Relaxed surfaces of NiZnAl4 (P4/mmm)

Miller indices refer to the conventional cell with roughly a = 4.0 Å, c = 6.0 Å. A slab's termination, or an adsorbate's site, needn't be the most stable one. Unless it was free, the lattice is the bulk crystal's, which may come from another functional.

A (001) slab (24 Al, 6 Ni and 6 Zn atoms), relaxed in r2SCAN with the first 18 atoms held:
36
Lattice="5.7127 0 0 0 5.7127 0 0 0 30.0731" pbc="T T F"
Al 1.428 1.428 11.294
Al 4.285 1.428 11.294
Al 1.428 4.285 11.294
Al 4.285 4.285 11.294
Zn 2.856 0 12.884
Zn 0 2.856 12.884
Al 1.428 1.428 14.474
Al 4.285 1.428 14.474
Al 1.428 4.285 14.474
Al 4.285 4.285 14.474
Ni 0 0 15.831
Ni 2.856 2.856 15.831
Al 1.428 1.428 17.189
Al 4.285 1.428 17.189
Al 1.428 4.285 17.189
Al 4.285 4.285 17.189
Zn 2.856 0 18.779
Zn 0 2.856 18.779
Zn 2.856 0 6.999
Zn 0 2.856 6.999
Al 1.428 1.428 8.572
Al 4.285 1.428 8.572
Al 1.428 4.285 8.572
Al 4.285 4.285 8.572
Ni 0 0 9.929
Ni 2.856 2.856 9.929
Al 1.453 1.403 20.351
Al 4.309 1.453 20.351
Al 1.403 4.26 20.351
Al 4.26 4.309 20.351
Ni 0 0 21.8
Ni 2.856 2.856 21.8
Al 3.902 1.046 22.952
Al 1.046 1.811 22.952
Al 4.667 3.902 22.952
Al 1.811 4.667 22.952

A (001) slab (24 Al, 6 Ni and 6 Zn atoms), relaxed in r2SCAN:
36
Lattice="4.0395 0 0 0 8.079 0 0 0 31.6629" pbc="T T F"
Zn 2.02 2.02 7.084
Al 2.02 4.19 8.549
Al 2.02 7.929 8.549
Al 0 2.02 8.563
Al 0 6.059 8.623
Ni 0 4.051 9.901
Ni 0 8.067 9.901
Al 0 2.02 11.265
Al 2.02 4.041 11.26
Al 0 6.059 11.311
Al 2.02 8.077 11.26
Zn 2.02 2.02 12.859
Zn 2.02 6.059 12.879
Al 2.02 0 14.473
Al 0 2.02 14.468
Al 2.02 4.04 14.473
Al 0 6.059 14.47
Ni 0 0 15.831
Ni 0 4.039 15.831
Al 2.02 0 17.19
Al 0 2.02 17.193
Al 2.02 4.039 17.19
Al 0 6.059 17.195
Zn 2.02 2.02 18.784
Zn 2.02 6.059 18.804
Al 2.02 0.002 20.403
Al 0 2.02 20.352
Al 2.02 4.038 20.403
Al 0 6.059 20.398
Ni 0 0.012 21.762
Ni 0 4.028 21.762
Al 0 2.02 23.04
Al 2.02 0.15 23.114
Al 2.02 3.889 23.114
Al 0 6.059 23.1
Zn 2.02 6.059 24.578

A (101) slab (20 Al, 5 Ni and 5 Zn atoms), relaxed in r2SCAN:
30
Lattice="4.0395 0 0 0 7.1456 0 0 0 29.1059" pbc="T T F"
Al 0 7.058 7.112
Al 2.02 3.873 7.236
Zn 2.02 1.327 7.648
Ni 0 4.886 7.967
Al 0 2.575 8.716
Al 2.02 6.064 8.709
Al 2.02 1.402 10.342
Al 0 4.805 10.326
Ni 0 2.524 11.192
Zn 2.02 6.115 11.275
Al 2.02 3.626 11.951
Al 0 0.299 12.121
Al 0 2.554 13.646
Al 2.02 6.317 13.806
Ni 0 0.295 14.553
Zn 2.02 3.868 14.553
Al 2.02 1.418 15.3
Al 0 5.181 15.46
Al 0 0.291 16.985
Al 2.02 4.11 17.155
Zn 2.02 1.62 17.831
Ni 0 5.211 17.914
Al 0 2.931 18.78
Al 2.02 6.333 18.764
Al 2.02 1.672 20.396
Al 0 5.16 20.39
Ni 0 2.849 21.139
Zn 2.02 6.409 21.457
Al 2.02 3.862 21.87
Al 0 0.677 21.994

A (111) slab (40 Al, 10 Ni and 10 Zn atoms), relaxed in r2SCAN:
60
Lattice="7.1456 0 0 2.5785 10.4729 0 0 0 26.8322" pbc="T T F"
Al 2.702 6.135 7.366
Al 9.154 8.598 7.505
Al 3.936 1.705 7.98
Zn 6.749 0.586 8.064
Ni 2.779 4.055 8.342
Al 4.971 5.001 8.272
Ni 7.311 9.739 8.366
Al 7.606 4.858 8.843
Al 1.429 2.184 8.94
Al 6.399 7.499 8.867
Al 4.997 10.057 8.907
Zn 6.112 2.75 9.319
Zn 3.838 7.819 9.317
Al 2.585 5.752 10.198
Al 8.539 8.444 10.175
Al 4.833 0.588 10.322
Al 3.73 3.157 10.323
Ni 2.551 1.119 10.849
Ni 7.457 6.364 10.809
Al 7.434 1.719 11.511
Al 6.346 4.31 11.478
Al 5.172 6.949 11.457
Al 4.037 9.502 11.49
Zn 3.884 4.817 12.18
Zn 8.751 10.033 12.173
Al 3.665 0.03 12.742
Al 2.525 2.672 12.742
Al 1.401 5.286 12.709
Al 7.387 7.897 12.692
Ni 7.441 3.245 13.416
Ni 5.157 8.481 13.416
Al 6.335 1.204 14.123
Al 5.211 3.818 14.09
Al 4.071 6.46 14.09
Al 2.928 9.065 14.141
Zn 3.852 1.673 14.652
Zn 8.709 6.93 14.659
Al 7.447 4.77 15.321
Al 6.277 7.46 15.342
Al 1.389 2.18 15.354
Al 5.142 10.013 15.375
Ni 0.279 0.126 16.024
Ni 5.185 5.371 15.983
Al 4.005 3.333 16.51
Al 2.903 5.901 16.511
Al 5.151 0.738 16.635
Al 8.921 8.518 16.657
Zn 1.624 3.739 17.513
Zn 6.477 9.143 17.515
Al 6.306 4.305 17.893
Al 5.317 6.906 17.925
Al 7.275 1.632 17.99
Al 3.916 9.463 17.965
Ni 4.957 2.435 18.49
Ni 3.003 7.223 18.467
Al 2.764 1.489 18.56
Zn 8.132 5.903 18.768
Al 3.8 4.784 18.852
Al 8.306 8.364 19.327
Al 5.033 0.355 19.466

A (100) slab (16 Al, 4 Ni and 4 Zn atoms), relaxed in r2SCAN with the first 12 atoms held:
24
Lattice="4.0395 0 0 0 5.8943 0 0 0 28.1182" pbc="T T F"
Ni 0 0 11.029
Al 2.02 1.357 11.029
Al 2.02 4.537 11.029
Al 0 1.357 13.049
Zn 2.02 2.947 13.049
Al 0 4.537 13.049
Ni 0 0 15.069
Al 2.02 1.357 15.069
Al 2.02 4.537 15.069
Al 0 1.357 17.089
Zn 2.02 2.947 17.089
Al 0 4.537 17.089
Al 2.02 1.36 7.008
Al 2.02 4.534 7.008
Ni 0 0 7.06
Al 0 1.354 9.01
Zn 2.02 2.947 9.006
Al 0 4.54 9.01
Ni 0 0 19.115
Al 2.02 1.364 19.113
Al 2.02 4.53 19.113
Al 0 1.417 21.035
Al 0 4.478 21.035
Zn 2.02 2.947 21.246
